Relaxed crystal structures

Fe2VAl (I4/mmm), relaxed in r2SCAN:
{"group": "I4/mmm", "cell": {"a": 3.995, "c": 11.346}, "sites": [["Fe", "4c", 0, 0.5, 0], ["Fe", "4d", 0, 0.5, 0.25], ["V", "4e", 0, 0, 0.1274], ["Al", "4e", 0, 0, 0.3767]]}

Fe2VAl (P4/mmm), relaxed in r2SCAN:
{"group": "P4/mmm", "cell": {"a": 3.985, "c": 2.857}, "sites": [["Fe", "2e", 0, 0.5, 0.5], ["V", "1a", 0, 0, 0], ["Al", "1c", 0.5, 0.5, 0]]}

Fe2VAl (P4/mmm), relaxed in PBEsol:
{"group": "P4/mmm", "cell": {"a": 3.966, "c": 2.855}, "sites": [["Fe", "2e", 0, 0.5, 0.5], ["V", "1a", 0, 0, 0], ["Al", "1c", 0.5, 0.5, 0]]}

Fe2VAl (I4/mmm), no spin, relaxed in r2SCAN:
{"group": "I4/mmm", "cell": {"a": 3.99, "c": 22.774}, "sites": [["Fe", "4c", 0, 0.5, 0], ["Fe", "8g", 0, 0.5, 0.125], ["Fe", "4d", 0, 0.5, 0.25], ["V", "4e", 0, 0, 0.063], ["V", "4e", 0, 0, 0.1893], ["Al", "4e", 0, 0, 0.3137], ["Al", "4e", 0, 0, 0.4377]]}

Fe2VAl (I4/mmm), no spin, relaxed in r2SCAN:
{"group": "I4/mmm", "cell": {"a": 3.988, "c": 34.207}, "sites": [["Fe", "4c", 0, 0.5, 0], ["Fe", "8g", 0, 0.5, 0.0834], ["Fe", "8g", 0, 0.5, 0.1667], ["Fe", "4d", 0, 0.5, 0.25], ["V", "4e", 0, 0, 0.0418], ["V", "4e", 0, 0, 0.1255], ["V", "4e", 0, 0, 0.2096], ["Al", "4e", 0, 0, 0.2925], ["Al", "4e", 0, 0, 0.3751], ["Al", "4e", 0, 0, 0.4583]]}

Fe2VAl (I4/mmm), no spin, relaxed in r2SCAN:
{"group": "I4/mmm", "cell": {"a": 3.989, "c": 28.492}, "sites": [["Fe", "8g", 0, 0.5, 0.0501], ["Fe", "8g", 0, 0.5, 0.15], ["Fe", "4d", 0, 0.5, 0.25], ["V", "2a", 0, 0, 0], ["V", "4e", 0, 0, 0.1005], ["V", "4e", 0, 0, 0.2015], ["Al", "4e", 0, 0, 0.301], ["Al", "4e", 0, 0, 0.4002], ["Al", "2b", 0, 0, 0.5]]}

Fe2VAl (Cmcm), relaxed in r2SCAN:
{"group": "Cmcm", "cell": {"a": 5.659, "b": 8.059, "c": 3.981}, "sites": [["Fe", "8g", 0.2591, 0.3758, 0.25], ["V", "4c", 0, 0.1324, 0.25], ["Al", "4c", 0, 0.6216, 0.25]]}
